Relaxed crystal structures

PtO2 (Pnnm), relaxed in r2SCAN+U:
{"group": "Pnnm", "cell": {"a": 4.53, "b": 4.51, "c": 3.147}, "sites": [["Pt", "2a", 0, 0, 0], ["O", "4g", 0.2622, 0.3578, 0]]}

Pt2TiO6 (P-31m), relaxed in r2SCAN+U:
{"group": "P-31m", "cell": {"a": 5.12, "c": 4.185}, "sites": [["Ti", "1a", 0, 0, 0], ["Pt", "2d", "1/3", "2/3", 0.5], ["O", "6k", 0.3318, 0, 0.2508]]}

TiW2O6 (P42/mnm), relaxed in r2SCAN+U:
{"group": "P4_2/mnm", "cell": {"a": 4.693, "c": 9.203}, "sites": [["W", "4e", 0, 0, 0.3356], ["Ti", "2a", 0, 0, 0], ["O", "4f", 0.291, 0.291, 0], ["O", "8j", 0.3013, 0.3013, 0.3374]]}

Hf2TiO6 (P42/mnm), relaxed in r2SCAN+U:
{"group": "P4_2/mnm", "cell": {"a": 4.756, "c": 9.412}, "sites": [["Hf", "4e", 0, 0, 0.3329], ["Ti", "2a", 0, 0, 0], ["O", "4f", 0.2959, 0.2959, 0], ["O", "8j", 0.3089, 0.3089, 0.3409]]}

Pt2TiO4 (I41/amd), relaxed in r2SCAN+U:
{"group": "I4_1/amd", "origin": 2, "cell": {"a": 5.72, "c": 12.389}, "sites": [["Ti", "4a", 0, 0.75, 0.125], ["Pt", "8d", 0, 0, 0.5], ["O", "16h", 0, 0.4794, 0.2051]]}

Pb2TiO6 (P42/mnm), relaxed in r2SCAN+U:
{"group": "P4_2/mnm", "cell": {"a": 4.843, "c": 9.805}, "sites": [["Pb", "4e", 0, 0, 0.3346], ["Ti", "2a", 0, 0, 0], ["O", "4f", 0.2893, 0.2893, 0], ["O", "8j", 0.3141, 0.3141, 0.3456]]}

Pt2TiO6 (P21212), relaxed in r2SCAN+U:
{"group": "P2_12_12", "cell": {"a": 4.502, "b": 4.616, "c": 9.263}, "sites": [["Ti", "2a", 0, 0, 0.0809], ["Pt", "2a", 0, 0, 0.4142], ["Pt", "2a", 0, 0, 0.7519], ["O", "4c", 0.2869, 0.3233, 0.0783], ["O", "4c", 0.2695, 0.346, 0.4165], ["O", "4c", 0.284, 0.3296, 0.7569]]}

Pt2TiO6 (Pbcn), relaxed in r2SCAN+U:
{"group": "Pbcn", "cell": {"a": 13.324, "b": 5.571, "c": 5.138}, "sites": [["Ti", "4c", 0, 0.1414, 0.25], ["Pt", "8d", 0.1681, 0.3542, 0.7494], ["O", "8d", 0.0909, 0.3784, 0.4125], ["O", "8d", 0.0745, 0.1187, 0.9266], ["O", "8d", 0.2468, 0.0944, 0.5674]]}
